Relaxed structures from a DFT study of a Si dangling bond (backed by two O and one Si) near the interface of SiO2 on Si0.75Ge0.25(110) strained to Si

They can include metastable forms and reference structures, such as a clean host or a free molecule. Learned potentials proposed many of the starting structures, and made any amorphous part.

A reaction's end (Ge24H7O73Si128, charge +1), relaxed in HSE06:
232
Lattice="10.8886 0 0 0 11.5491 0 -0.1192 0.8476 31.2664" pbc="T T T"
Si 1.502 0.326 0.641
Si 1.516 4.101 0.558
Si 7.967 6.082 0.643
Si 7.936 2.17 0.653
Si 2.866 6.045 0.683
Si 1.47 7.906 0.666
Si 2.731 9.886 0.725
Si 2.904 2.208 0.789
Si 8.068 9.942 0.813
Si 6.634 0.226 0.868
Si 6.686 4.141 0.852
Si 6.713 8.039 0.853
Si 0.004 0.308 2.515
Si 9.5 2.208 2.468
Si 0.02 4.126 2.462
Si 9.497 6.027 2.471
Ge 0.015 7.955 2.578
Si 9.543 9.93 2.621
Si 4.03 6.052 2.717
Si 3.992 9.911 2.708
Si 5.349 0.252 2.795
Si 4.052 2.185 2.799
Ge 5.404 4.129 2.824
Ge 5.394 7.998 2.804
Si 1.236 0.273 4.546
Si 8.161 2.197 4.467
Si 1.286 4.166 4.49
Si 8.203 6.047 4.494
Si 6.788 0.294 4.622
Ge 2.609 2.203 4.648
Si 2.667 6.051 4.604
Si 1.301 7.946 4.613
Ge 2.643 9.906 4.644
Ge 8.186 9.908 4.601
Si 6.863 4.133 4.666
Si 6.829 7.947 4.676
Si 10.848 0.245 6.508
Ge 9.467 2.171 6.478
Ge -0.021 4.154 6.493
Si 4.085 6.045 6.498
Si 9.499 6.093 6.459
Si 10.862 7.983 6.547
Si 5.46 0.26 6.559
Ge 4.079 2.21 6.587
Si 5.471 4.147 6.553
Si 5.434 7.974 6.568
Si 4.087 9.901 6.562
Si 9.513 9.89 6.577
Ge 8.119 6.065 8.409
Ge 1.348 0.268 8.462
Si 6.793 0.267 8.484
Si 2.702 2.223 8.524
Si 8.125 2.191 8.462
Si 1.337 4.108 8.475
Si 6.775 4.102 8.486
Ge 2.717 6.052 8.464
Si 1.341 8 8.466
Si 6.747 8.01 8.52
Si 2.741 9.875 8.495
Si 8.143 9.899 8.489
Si 9.491 2.188 10.383
Si -0.01 4.085 10.402
Ge 5.413 4.124 10.448
Si 4.078 6.088 10.419
Ge 9.549 6.064 10.374
Si 0.018 8.024 10.414
Si 9.514 9.902 10.399
Si -0.036 11.82 10.423
Ge 5.403 11.816 10.436
Si 4.009 2.202 10.454
Si 5.429 7.989 10.473
Si 4.035 9.862 10.462
Si 8.133 2.192 12.306
Si 1.321 4.1 12.343
Ge 2.676 6.067 12.34
Si 1.343 11.803 12.34
Si 2.674 2.183 12.378
Si 6.783 4.091 12.397
Ge 8.133 6.052 12.352
Si 1.308 8.024 12.385
Si 6.747 7.995 12.425
Si 2.708 9.902 12.407
Ge 8.161 9.902 12.37
Si 6.776 11.838 12.39
Ge 9.519 2.216 14.24
Si 4.053 2.165 14.278
Si 0.011 4.149 14.289
Si 5.414 4.062 14.302
Ge 4.11 6.07 14.314
Si 9.532 6.056 14.271
Si -0.048 7.986 14.315
Ge 0.02 11.783 14.331
Si 5.425 11.827 14.312
Si 5.435 8.042 14.387
Si 4.038 9.924 14.372
Si 9.481 9.876 14.361
Si 1.477 4.098 16.136
Ge 8.002 6.038 16.1
Si 2.795 2.164 16.241
Ge 8.196 2.192 16.258
Si 6.697 4.058 16.252
Si 2.759 6.023 16.263
Ge 1.34 7.963 16.279
Si 8.09 9.915 16.255
Si 6.746 11.821 16.257
Si 1.37 11.855 16.307
Si 6.683 8.037 16.4
Si 2.73 9.932 16.366
Si 9.403 5.732 17.952
H 9.475 7.375 18.038
Si 0.254 4.194 18.081
Si 4.101 2.163 18.204
Si 9.661 2.359 18.169
Si 5.427 4.085 18.241
Si 4.045 5.986 18.216
Si -0.069 8.189 18.236
Si 9.425 10.105 18.158
Si 5.449 11.788 18.218
Si 0.021 11.894 18.245
Si 5.292 7.943 18.385
Si 3.995 9.966 18.387
O 8.559 5.427 19.301
H 3.166 2.158 19.367
O 8.641 2.717 19.407
O 1.042 4.369 19.513
O 6.437 11.729 19.529
O 6.37 4.04 19.599
O 3.098 6.001 19.558
O 8.565 10.166 19.556
O 0.881 11.637 19.617
O 3.093 10.248 19.748
O 6.103 7.676 19.807
Si 7.937 4.068 19.959
Si 1.925 5.364 20.453
Si 7.438 10.883 20.47
Si 0.255 7.94 20.555
Si 1.764 10.678 20.584
O 1.012 6.582 20.997
O 1.012 9.299 20.975
H 9.794 7.933 21.132
Si 6.127 8.197 21.339
O 6.684 9.713 21.282
O 8.277 4.143 21.497
O 8.079 11.922 21.519
O 2.511 4.553 21.694
O 4.651 8.237 22.008
O 1.965 11.473 21.954
O 7.011 7.223 22.296
O 3.066 2.125 22.564
O 4.951 3.975 22.583
Si 3.357 3.7 22.754
Si 7.701 0.838 23.024
O 6.616 2.023 23.026
Si 8.725 4.606 22.963
O 9.191 6.163 23.015
Si 2.079 0.995 23.163
O 9.956 3.71 23.456
Si 8.113 7.28 23.505
O 0.699 1.689 23.638
Si 6.082 3.42 23.618
Si 4.464 8.353 23.618
O 8.436 8.871 23.665
O 9.034 1.267 23.794
O 7.36 4.392 23.821
O 7.016 11.155 23.77
O 3.245 9.323 23.979
Si 10.208 2.288 24.196
O 4.104 6.886 24.215
O 5.853 8.907 24.248
O 2.939 4.055 24.281
Si 7.247 9.715 24.419
O 2.699 11.801 24.459
O 0.818 10.092 24.815
H 0.381 9.254 24.962
Si 2.412 10.289 24.977
O 5.341 3.279 25.055
O 7.849 6.854 25.059
Si 3.898 3.811 25.575
O 10.125 2.543 25.796
Si 3.611 6.714 25.754
O 2.01 6.967 25.868
O 7.614 9.947 25.969
O 10.303 7.16 26.144
O 9.08 4.888 26.341
O 4.014 5.25 26.307
Si 8.825 6.482 26.304
H 6.687 0.726 26.485
O 3.261 2.702 26.536
O 2.888 10.036 26.506
O 4.38 7.859 26.577
Si 9.473 3.451 26.97
Si 0.817 7.045 26.953
Si 6.787 10.909 26.997
O 5.329 10.282 27.181
Si 4.092 9.285 27.286
O 8.143 2.814 27.647
O 8.145 7.042 27.65
O 1.391 1.319 27.821
O 0.895 5.78 27.921
O 1.015 8.327 27.899
Si 2.661 2.296 27.967
O 10.495 3.607 28.214
O 7.5 10.898 28.442
O 9.884 12.041 28.575
O 2.187 3.645 28.729
O 9.697 9.445 28.733
Si 0.806 4.476 28.841
O 3.878 8.895 28.843
O 3.761 1.51 28.855
O 7.389 4.963 28.943
Si 7.467 3.368 29.013
Si 7.432 6.559 29.01
Si 0.556 12.133 28.987
O 5.947 2.854 29.102
O 5.928 7.152 29.094
Si 0.369 9.198 29.078
Si 8.945 10.828 29.108
O 1.127 10.627 29.151
Si 4.813 2.082 29.936
Si 4.774 7.997 29.857
O 8.318 2.931 30.332
O 8.318 6.989 30.309
O 0.676 1.335 30.417
O 0.562 4.866 30.39
O 0.495 8.526 30.537
O 3.782 6.997 30.659
O 8.848 10.916 30.71
O 5.521 0.923 30.807
O 4.002 3.062 30.933
O 5.518 9.002 30.875
H 3.566 10.752 30.86
H 5.588 5.033 31.006

A reaction's end (Ge24H7O73Si128, charge +1), relaxed in r2SCAN:
232
Lattice="10.8886 0 0 0 11.5491 0 -0.1192 0.8476 31.2664" pbc="T T T"
Si 1.515 4.104 0.547
Si 1.497 0.329 0.615
Si 7.937 2.164 0.63
Si 7.971 6.081 0.632
Si 1.468 7.906 0.65
Si 2.867 6.045 0.675
Si 2.73 9.888 0.698
Si 6.639 0.218 0.849
Si 2.904 2.209 0.769
Si 6.687 4.138 0.833
Si 6.718 8.04 0.842
Si 8.081 9.939 0.804
Si 0.009 0.307 2.502
Si 9.5 2.206 2.451
Si 0.023 4.124 2.455
Si 9.501 6.028 2.462
Ge 0.019 7.955 2.567
Si 9.546 9.928 2.618
Si 4.034 6.052 2.708
Si 3.992 9.909 2.688
Si 5.351 0.251 2.778
Si 4.049 2.184 2.784
Ge 5.405 4.125 2.805
Ge 5.398 7.999 2.791
Si 1.241 0.273 4.537
Si 8.163 2.196 4.458
Si 1.289 4.162 4.486
Si 8.203 6.046 4.487
Si 6.788 0.292 4.611
Ge 2.615 2.201 4.639
Si 2.67 6.049 4.597
Si 1.303 7.946 4.604
Ge 2.646 9.905 4.628
Ge 8.187 9.906 4.596
Si 6.859 4.131 4.652
Si 6.828 7.949 4.666
Si 10.851 0.246 6.501
Ge 9.468 2.171 6.472
Si 5.47 4.145 6.547
Ge -0.02 4.151 6.489
Si 4.083 6.044 6.497
Si 9.499 6.089 6.457
Si -0.026 7.981 6.542
Si 5.458 0.26 6.552
Ge 4.077 2.209 6.582
Si 5.434 7.973 6.563
Si 4.083 9.901 6.554
Si 9.513 9.891 6.573
Ge 8.121 6.062 8.409
Ge 1.346 0.268 8.461
Si 6.791 0.267 8.482
Si 2.702 2.221 8.522
Si 8.126 2.191 8.459
Si 1.336 4.107 8.473
Si 6.775 4.102 8.484
Ge 2.717 6.05 8.464
Si 1.34 7.997 8.466
Si 6.748 8.006 8.517
Si 2.738 9.876 8.491
Si 8.144 9.898 8.489
Si 9.49 2.188 10.386
Si -0.011 4.086 10.404
Ge 5.415 4.123 10.449
Si 4.076 6.084 10.421
Ge 9.545 6.061 10.379
Si 0.016 8.019 10.417
Si 9.514 9.901 10.403
Si -0.035 11.82 10.426
Ge 5.404 11.815 10.436
Si 4.011 2.201 10.456
Si 5.428 7.987 10.472
Si 4.035 9.863 10.461
Si 8.133 2.191 12.313
Si 1.319 4.1 12.349
Ge 2.677 6.064 12.346
Si 1.341 11.805 12.348
Si 2.676 2.184 12.384
Si 6.781 4.092 12.402
Ge 8.132 6.051 12.359
Si 1.308 8.018 12.391
Si 6.746 7.993 12.427
Si 2.706 9.9 12.411
Ge 8.159 9.901 12.374
Si 6.774 11.835 12.393
Si 4.052 2.166 14.291
Ge 9.514 2.216 14.252
Si 0.006 4.146 14.298
Si 5.415 4.065 14.316
Ge 4.106 6.068 14.322
Si 9.527 6.054 14.281
Si -0.05 7.984 14.325
Ge 0.017 11.785 14.34
Si 5.424 11.827 14.32
Si 5.433 8.037 14.392
Si 4.036 9.922 14.379
Si 9.48 9.877 14.366
Ge 8.006 6.035 16.12
Si 1.468 4.098 16.153
Si 2.788 2.164 16.256
Ge 8.193 2.192 16.272
Si 6.693 4.059 16.275
Si 2.755 6.022 16.27
Ge 1.338 7.963 16.291
Si 8.091 9.914 16.264
Si 6.743 11.821 16.269
Si 1.362 11.853 16.322
Si 6.685 8.033 16.404
Si 2.729 9.931 16.378
Si 9.399 5.735 17.977
Si 0.244 4.191 18.099
H 9.484 7.374 18.059
Si 4.09 2.162 18.227
Si 9.65 2.354 18.189
Si 4.036 5.993 18.228
Si 9.424 10.098 18.17
Si 5.447 11.79 18.234
Si 5.414 4.088 18.268
Si -0.059 8.191 18.254
Si 0.015 11.89 18.266
Si 5.298 7.941 18.389
Si 3.999 9.961 18.4
O 8.546 5.433 19.326
H 3.152 2.15 19.39
O 8.62 2.715 19.422
O 1.041 4.361 19.532
O 6.443 11.739 19.544
O 6.352 4.047 19.635
O 3.076 6.032 19.567
O 8.556 10.143 19.568
O 0.877 11.628 19.641
O 6.116 7.669 19.811
O 3.093 10.23 19.764
Si 7.925 4.07 19.983
Si 1.919 5.369 20.467
Si 7.438 10.879 20.483
Si 0.249 7.941 20.577
Si 1.768 10.67 20.605
O 0.992 6.573 21.028
O 1.011 9.295 21.016
H 9.78 7.939 21.14
Si 6.122 8.194 21.343
O 6.671 9.717 21.3
O 8.276 4.14 21.522
O 8.096 11.915 21.526
O 2.53 4.554 21.698
O 4.639 8.23 22.003
O 1.993 11.475 21.967
O 7.005 7.217 22.303
O 3.11 2.128 22.582
O 4.976 4.003 22.597
Si 3.382 3.712 22.763
Si 7.717 0.849 23.029
O 6.63 2.035 23.022
Si 8.745 4.612 22.981
O 9.203 6.174 23.024
Si 2.113 1.001 23.175
O 9.991 3.726 23.461
Si 8.114 7.286 23.505
O 0.731 1.701 23.641
Si 6.102 3.43 23.632
Si 4.455 8.349 23.616
O 8.431 8.88 23.663
O 9.056 1.282 23.789
O 7.027 11.173 23.788
O 7.39 4.389 23.857
O 3.219 9.301 23.981
Si 10.236 2.298 24.196
O 4.126 6.874 24.217
O 5.839 8.929 24.243
O 2.95 4.068 24.288
Si 7.242 9.723 24.424
O 2.72 11.796 24.473
O 0.801 10.115 24.81
H 0.348 9.283 24.964
Si 2.399 10.285 24.98
O 5.353 3.279 25.066
O 7.838 6.861 25.06
Si 3.908 3.813 25.584
O 10.149 2.545 25.798
Si 3.624 6.712 25.757
O 2.021 6.97 25.855
O 7.604 9.935 25.982
O 10.306 7.176 26.12
O 9.097 4.895 26.333
O 4.023 5.251 26.326
Si 8.83 6.489 26.294
H 6.699 0.726 26.494
O 3.265 2.697 26.536
O 2.862 10.026 26.513
O 4.39 7.865 26.577
Si 0.82 7.044 26.934
Si 9.477 3.451 26.963
Si 6.777 10.907 27.006
O 5.307 10.302 27.177
Si 4.08 9.289 27.287
O 8.134 2.812 27.615
O 8.157 7.051 27.644
O 1.374 1.321 27.794
O 0.884 5.764 27.889
O 1.022 8.317 27.892
Si 2.651 2.289 27.962
O 10.48 3.594 28.227
O 7.478 10.884 28.461
O 9.865 12.04 28.549
O 2.18 3.638 28.733
O 9.69 9.437 28.708
Si 0.798 4.473 28.834
O 3.863 8.897 28.845
O 3.74 1.488 28.855
O 7.384 4.962 28.92
Si 7.456 3.362 28.984
Si 7.435 6.56 28.997
Si 0.539 12.137 28.964
O 5.934 2.844 29.067
O 5.931 7.161 29.079
Si 0.364 9.194 29.062
O 1.116 10.629 29.133
Si 8.939 10.821 29.098
Si 4.774 8 29.849
Si 4.809 2.07 29.918
O 8.311 2.917 30.302
O 8.327 6.987 30.295
O 0.66 1.346 30.393
O 0.552 4.884 30.379
O 0.482 8.521 30.525
O 3.789 6.989 30.65
O 8.878 10.909 30.706
O 5.528 0.91 30.784
H 3.561 10.752 30.83
O 4.012 3.06 30.921
O 5.518 9.011 30.865
H 5.592 5.036 30.984

A reaction's end (Ge24H7O73Si128, charge +1), relaxed in r2SCAN:
232
Lattice="10.8886 0 0 0 11.5491 0 -0.1192 0.8476 31.2664" pbc="T T T"
Si 1.516 4.104 0.545
Si 1.494 0.327 0.615
Si 7.935 2.162 0.629
Si 7.97 6.079 0.631
Si 2.868 6.045 0.677
Si 1.467 7.905 0.654
Si 2.728 9.887 0.699
Si 6.637 0.216 0.849
Si 2.902 2.207 0.766
Si 6.686 4.136 0.832
Si 6.719 8.038 0.842
Si 8.08 9.937 0.806
Si 9.5 2.205 2.449
Si 0.008 0.307 2.502
Si 0.023 4.123 2.452
Si 9.501 6.027 2.461
Ge 0.018 7.954 2.57
Si 9.546 9.928 2.619
Si 4.035 6.051 2.709
Si 3.992 9.908 2.687
Si 5.35 0.251 2.777
Si 4.048 2.184 2.782
Ge 5.405 4.124 2.805
Ge 5.398 7.999 2.791
Si 1.242 0.273 4.537
Si 8.163 2.196 4.457
Si 1.289 4.161 4.484
Si 8.203 6.045 4.487
Si 6.788 0.292 4.61
Ge 2.615 2.201 4.638
Si 2.67 6.049 4.597
Si 1.302 7.945 4.605
Ge 2.646 9.904 4.628
Ge 8.187 9.906 4.596
Si 6.86 4.13 4.652
Si 6.829 7.948 4.666
Si 10.851 0.246 6.502
Ge 9.469 2.171 6.471
Si 5.471 4.144 6.547
Ge -0.019 4.151 6.487
Si 4.084 6.043 6.495
Si 9.499 6.088 6.458
Si -0.025 7.981 6.543
Si 5.458 0.259 6.551
Ge 4.078 2.209 6.581
Si 5.435 7.973 6.562
Si 4.084 9.9 6.553
Si 9.514 9.891 6.573
Ge 8.122 6.063 8.412
Ge 1.349 0.267 8.461
Si 6.792 0.267 8.479
Si 2.703 2.221 8.52
Si 8.127 2.19 8.458
Si 1.337 4.107 8.47
Si 6.776 4.102 8.484
Ge 2.719 6.05 8.462
Si 1.341 7.996 8.466
Si 6.749 8.006 8.517
Si 2.74 9.874 8.491
Si 8.145 9.899 8.488
Si 9.493 2.186 10.381
Si -0.012 4.087 10.398
Ge 5.416 4.124 10.45
Si 4.076 6.085 10.419
Ge 9.545 6.062 10.384
Si 0.018 8.018 10.418
Si 9.518 9.9 10.401
Si -0.031 11.819 10.427
Ge 5.405 11.815 10.434
Si 4.012 2.202 10.454
Si 5.429 7.986 10.472
Si 4.036 9.863 10.461
Si 8.137 2.19 12.308
Si 1.314 4.103 12.343
Ge 2.675 6.064 12.341
Si 2.675 2.193 12.38
Si 6.787 4.09 12.4
Ge 8.137 6.05 12.37
Si 1.307 8.021 12.395
Si 6.75 7.989 12.427
Si 2.709 9.899 12.412
Ge 8.163 9.898 12.371
Si 1.347 11.806 12.35
Si 6.779 11.834 12.388
Ge 9.514 2.22 14.248
Si 4.054 2.179 14.282
Si 0.01 4.148 14.296
Si 5.44 4.068 14.323
Ge 4.114 6.056 14.308
Si 9.526 6.054 14.299
Si -0.045 7.975 14.335
Ge 0.015 11.789 14.341
Si 5.406 11.835 14.297
Si 5.436 8.026 14.389
Si 4.041 9.915 14.379
Si 9.485 9.877 14.363
Si 2.794 2.166 16.249
Si 1.465 4.086 16.151
Ge 8.084 6.057 16.196
Si 7.996 9.943 16.193
Ge 8.192 2.203 16.268
Si 6.724 4.102 16.286
Si 2.767 6.004 16.252
Ge 1.363 7.955 16.289
Si 1.378 11.84 16.313
Si 6.698 11.872 16.254
Si 6.679 8.01 16.406
Si 2.739 9.919 16.38
Si 9.527 5.817 18.04
H 9.648 8.673 17.984
Si 0.227 4.119 18.087
Si 9.252 10.249 18.113
Si 4.086 2.191 18.225
Si 9.654 2.3 18.184
Si 4.024 5.991 18.225
Si 5.418 11.813 18.235
Si 5.435 4.107 18.27
Si -0.016 7.712 18.25
Si 0.042 11.84 18.263
Si 5.29 7.939 18.39
Si 4.004 9.962 18.4
H 3.141 2.179 19.383
O 8.633 2.715 19.407
O 8.613 5.457 19.362
O 1.036 4.303 19.526
O 3.023 6.028 19.535
O 8.498 10.21 19.546
O 6.39 4.079 19.62
O 0.863 11.556 19.645
O 6.391 11.774 19.567
O 6.114 7.675 19.81
O 3.122 10.236 19.78
Si 7.968 4.091 19.968
Si 1.898 5.325 20.455
Si 7.382 10.914 20.504
Si 0.268 7.908 20.579
Si 1.784 10.632 20.616
O 0.969 6.52 21.045
O 1.055 9.244 21.018
H 9.791 7.971 21.123
Si 6.116 8.192 21.343
O 6.654 9.722 21.305
O 8.288 4.107 21.52
O 8.069 11.931 21.54
O 2.545 4.527 21.677
O 4.634 8.22 22.006
O 1.982 11.458 21.97
O 7.006 7.218 22.297
O 3.115 2.108 22.582
O 4.979 3.991 22.599
Si 3.385 3.693 22.758
Si 8.749 4.604 22.971
O 9.204 6.168 23.009
Si 7.712 0.85 23.054
O 6.619 2.027 23.06
Si 2.11 0.987 23.175
O 9.995 3.725 23.469
Si 8.118 7.279 23.498
O 0.731 1.695 23.639
Si 6.102 3.436 23.644
Si 4.456 8.341 23.62
O 8.435 8.873 23.662
O 9.059 1.28 23.798
O 7.393 4.393 23.85
O 7.033 11.163 23.802
O 3.222 9.294 23.985
Si 10.24 2.297 24.2
O 4.125 6.866 24.221
O 5.841 8.918 24.242
O 2.947 4.057 24.28
Si 7.246 9.709 24.43
O 2.712 11.785 24.476
O 0.797 10.098 24.808
H 0.349 9.261 24.952
Si 2.394 10.274 24.982
O 5.353 3.301 25.079
O 7.84 6.854 25.053
Si 3.896 3.813 25.585
O 10.156 2.543 25.803
Si 3.614 6.713 25.759
O 2.012 6.983 25.848
O 7.604 9.915 25.99
O 10.301 7.176 26.122
O 9.098 4.892 26.334
O 3.994 5.249 26.332
Si 8.827 6.485 26.292
O 3.257 2.691 26.532
O 2.855 10.019 26.516
H 6.714 12.263 26.492
O 4.385 7.862 26.579
Si 0.816 7.042 26.933
Si 9.478 3.448 26.965
Si 6.779 10.896 27.006
O 5.303 10.302 27.169
Si 4.077 9.287 27.288
O 8.134 2.809 27.615
O 8.15 7.046 27.64
O 1.371 1.313 27.796
O 0.891 5.754 27.875
O 1.018 8.308 27.902
Si 2.648 2.282 27.96
O 10.478 3.593 28.231
O 7.473 10.872 28.465
O 9.861 12.033 28.549
O 2.179 3.631 28.734
O 9.685 9.431 28.712
Si 0.8 4.471 28.832
O 3.865 8.899 28.847
O 3.74 1.483 28.852
O 7.38 4.958 28.919
Si 7.455 3.359 28.983
Si 7.432 6.557 28.996
Si 0.534 12.131 28.965
O 5.933 2.839 29.065
O 5.928 7.159 29.08
Si 0.359 9.188 29.068
O 1.111 10.623 29.136
Si 8.935 10.815 29.101
Si 4.808 2.065 29.916
Si 4.773 7.999 29.85
O 8.309 2.915 30.301
O 8.325 6.984 30.293
O 0.655 1.342 30.394
O 0.556 4.89 30.375
O 0.477 8.518 30.532
O 3.787 6.99 30.651
O 8.877 10.908 30.708
O 5.527 0.906 30.782
H 3.559 10.749 30.83
O 4.01 3.055 30.918
O 5.518 9.011 30.866
H 5.589 5.035 30.984
